Relaxed structures from a DFT study of gaseous SiH2(OH2); name: aquadihydridosilicon

They can include metastable forms and fragments. An ion may have rearranged or come apart. Learned potentials proposed many of the starting structures.

The neutral form of SiH2(OH2) (4 H, 1 O and 1 Si atoms, singlet), relaxed in ωB97X-D3(BJ):
6
pbc="F F F"
Si -0.652 0.062 1.05
H 0.599 0.803 1.484
H -1.095 1.185 0.116
O 0.465 -0.703 -0.515
H -0.051 -1.346 -1.014
H 0.734 -0.002 -1.121

The cation of SiH2(OH2) (4 H, 1 O and 1 Si atoms, charge +1, doublet), relaxed in ωB97X-D3(BJ):
6
pbc="F F F"
Si -0.604 0.108 0.849
H 0.518 -0.151 1.774
H -0.928 1.514 0.534
O 0.242 -0.337 -0.733
H 0.84 -1.097 -0.82
H -0.068 -0.038 -1.604

The anion of SiH2(OH2) (4 H, 1 O and 1 Si atoms, charge -1, doublet), relaxed in ωB97X-D3(BJ):
6
pbc="F F F"
Si 0.354 0.517 1.04
H 0.206 0.104 2.513
H 1.201 1.761 1.349
O -0.896 -0.799 -1.91
H -0.789 -0.281 -1.083
H -0.076 -1.302 -1.909

The neutral form of SiH(OH2) (3 H, 1 O and 1 Si atoms, doublet), relaxed in ωB97X-D3(BJ):
5
pbc="F F F"
Si -0.268 0.099 -1.449
H -1.539 -0.411 -0.769
O 0.593 -0.16 0.467
H 1.294 0.487 0.608
H -0.079 -0.015 1.143

The cation of SiH(OH2) (3 H, 1 O and 1 Si atoms, charge +1, singlet), relaxed in ωB97X-D3(BJ):
5
pbc="F F F"
Si -0.855 0.319 -1.05
H -1.599 -0.695 -0.22
O 0.54 0.151 0.186
H 1.366 0.658 0.12
H 0.547 -0.432 0.964

The anion of SiH(OH2) (3 H, 1 O and 1 Si atoms, charge -1, triplet), relaxed in ωB97X-D3(BJ):
5
pbc="F F F"
Si -0.154 -1.36 -1.47
H -1.28 -0.629 -0.673
O 0.559 0.942 1.013
H 1.162 0.411 0.473
H -0.288 0.636 0.657
